Relaxed structures: La2GeMoO8

One point defect at a time was put into La2GeMoO8: Ge vacancy; Mo vacancy. The perfect cell has 48 atoms. Its lattice was held, and the atoms relaxed.

A neutral Ge vacancy in La2GeMoO8 (I-4), 48-atom cell, spin-polarized, relaxed in r2SCAN:
{"group": "I-4", "cell": {"a": 7.484, "c": 23.399}, "sites": [["Ge", "2a", 0, 0, 0], ["Ge", "2b", 0, 0, 0.5], ["Ge", "2c", 0, 0.5, 0.25], ["La", "4e", 0, 0, 0.2468], ["La", "4f", 0, 0.5, 0.0022], ["La", "8g", 0.2397, 0.743, 0.379], ["Mo", "8g", 0.2313, 0.7387, 0.6291], ["O", "8g", 0.0022, 0.731, 0.6915], ["O", "8g", 0.0378, 0.205, 0.835], ["O", "8g", 0.0461, 0.3051, 0.2088], ["O", "8g", 0.0466, 0.8058, 0.4593], ["O", "8g", 0.0523, 0.1907, 0.3346], ["O", "8g", 0.0548, 0.6937, 0.5813], ["O", "8g", 0.0556, 0.8063, 0.9598], ["O", "8g", 0.074, 0.6981, 0.0898]]}

A neutral Ge vacancy in La2GeMoO8 (I-4), 48-atom cell, spin-polarized, relaxed in PBEsol:
{"group": "I-4", "cell": {"a": 7.446, "c": 23.182}, "sites": [["Ge", "2a", 0, 0, 0], ["Ge", "2b", 0, 0, 0.5], ["Ge", "2c", 0, 0.5, 0.25], ["La", "4e", 0, 0, 0.2473], ["La", "4f", 0, 0.5, 0.0038], ["La", "8g", 0.24, 0.7464, 0.3788], ["Mo", "8g", 0.2279, 0.7357, 0.6291], ["O", "8g", 0.0119, 0.7443, 0.6879], ["O", "8g", 0.0344, 0.2081, 0.8345], ["O", "8g", 0.0443, 0.8045, 0.4583], ["O", "8g", 0.0483, 0.2014, 0.3333], ["O", "8g", 0.0511, 0.3025, 0.209], ["O", "8g", 0.054, 0.6929, 0.5791], ["O", "8g", 0.0567, 0.8041, 0.9597], ["O", "8g", 0.0725, 0.6983, 0.091]]}

A neutral Ge vacancy in La2GeMoO8 (I-4), 48-atom cell, spin-polarized, relaxed in r2SCAN+rVV10:
{"group": "I-4", "cell": {"a": 7.46, "c": 23.293}, "sites": [["Ge", "2a", 0, 0, 0], ["Ge", "2b", 0, 0, 0.5], ["Ge", "2c", 0, 0.5, 0.25], ["La", "4e", 0, 0, 0.2468], ["La", "4f", 0, 0.5, 0.0023], ["La", "8g", 0.2397, 0.7433, 0.3788], ["Mo", "8g", 0.2318, 0.7386, 0.629], ["O", "8g", 0.0024, 0.7292, 0.692], ["O", "8g", 0.0369, 0.205, 0.8349], ["O", "8g", 0.0447, 0.3049, 0.2084], ["O", "8g", 0.0458, 0.8055, 0.459], ["O", "8g", 0.0522, 0.1909, 0.3343], ["O", "8g", 0.0542, 0.6946, 0.5812], ["O", "8g", 0.0545, 0.8058, 0.9596], ["O", "8g", 0.073, 0.6984, 0.0895]]}

A neutral Mo vacancy in La2GeMoO8 (I-4), 48-atom cell, spin-polarized, relaxed in r2SCAN:
{"group": "I-4", "cell": {"a": 7.484, "c": 23.399}, "sites": [["Ge", "8g", 0.2482, 0.751, 0.3776], ["La", "4e", 0, 0, 0.2503], ["La", "4f", 0, 0.5, 0.0022], ["La", "8g", 0.2352, 0.2518, 0.8742], ["Mo", "2a", 0, 0, 0], ["Mo", "2b", 0, 0, 0.5], ["Mo", "2c", 0, 0.5, 0.25], ["O", "8g", 0.0105, 0.2847, 0.7972], ["O", "8g", 0.0524, 0.7046, 0.417], ["O", "8g", 0.0538, 0.8077, 0.0407], ["O", "8g", 0.0539, 0.1933, 0.663], ["O", "8g", 0.0561, 0.8058, 0.5396], ["O", "8g", 0.0612, 0.7045, 0.9202], ["O", "8g", 0.0631, 0.2014, 0.1657], ["O", "8g", 0.064, 0.3092, 0.2899]]}

A neutral Mo vacancy in La2GeMoO8 (I-4), 48-atom cell, spin-polarized, relaxed in PBEsol:
{"group": "I-4", "cell": {"a": 7.446, "c": 23.182}, "sites": [["Ge", "8g", 0.2429, 0.2505, 0.6223], ["La", "4e", 0, 0, 0.2519], ["La", "4f", 0, 0.5, 0.0037], ["La", "8g", 0.2329, 0.2532, 0.8746], ["Mo", "2a", 0, 0, 0], ["Mo", "2b", 0, 0, 0.5], ["Mo", "2c", 0, 0.5, 0.25], ["O", "8g", 0.0032, 0.7374, 0.8039], ["O", "8g", 0.0475, 0.1984, 0.6636], ["O", "8g", 0.0512, 0.7076, 0.4169], ["O", "8g", 0.0513, 0.8066, 0.0416], ["O", "8g", 0.0547, 0.8035, 0.5398], ["O", "8g", 0.0596, 0.7059, 0.9228], ["O", "8g", 0.0634, 0.2073, 0.1665], ["O", "8g", 0.0652, 0.3086, 0.2905]]}

A neutral Mo vacancy in La2GeMoO8 (I-4), 48-atom cell, spin-polarized, relaxed in r2SCAN+rVV10:
{"group": "I-4", "cell": {"a": 7.46, "c": 23.293}, "sites": [["Ge", "8g", 0.2474, 0.7509, 0.3773], ["La", "4e", 0, 0, 0.2505], ["La", "4f", 0, 0.5, 0.0023], ["La", "8g", 0.2349, 0.2527, 0.8739], ["Mo", "2a", 0, 0, 0], ["Mo", "2b", 0, 0, 0.5], ["Mo", "2c", 0, 0.5, 0.25], ["O", "8g", 0.0095, 0.2894, 0.7956], ["O", "8g", 0.0512, 0.7054, 0.417], ["O", "8g", 0.0535, 0.8071, 0.0409], ["O", "8g", 0.0535, 0.194, 0.6634], ["O", "8g", 0.0556, 0.8051, 0.5398], ["O", "8g", 0.0612, 0.7053, 0.9201], ["O", "8g", 0.0627, 0.2018, 0.1662], ["O", "8g", 0.0632, 0.3085, 0.2901]]}
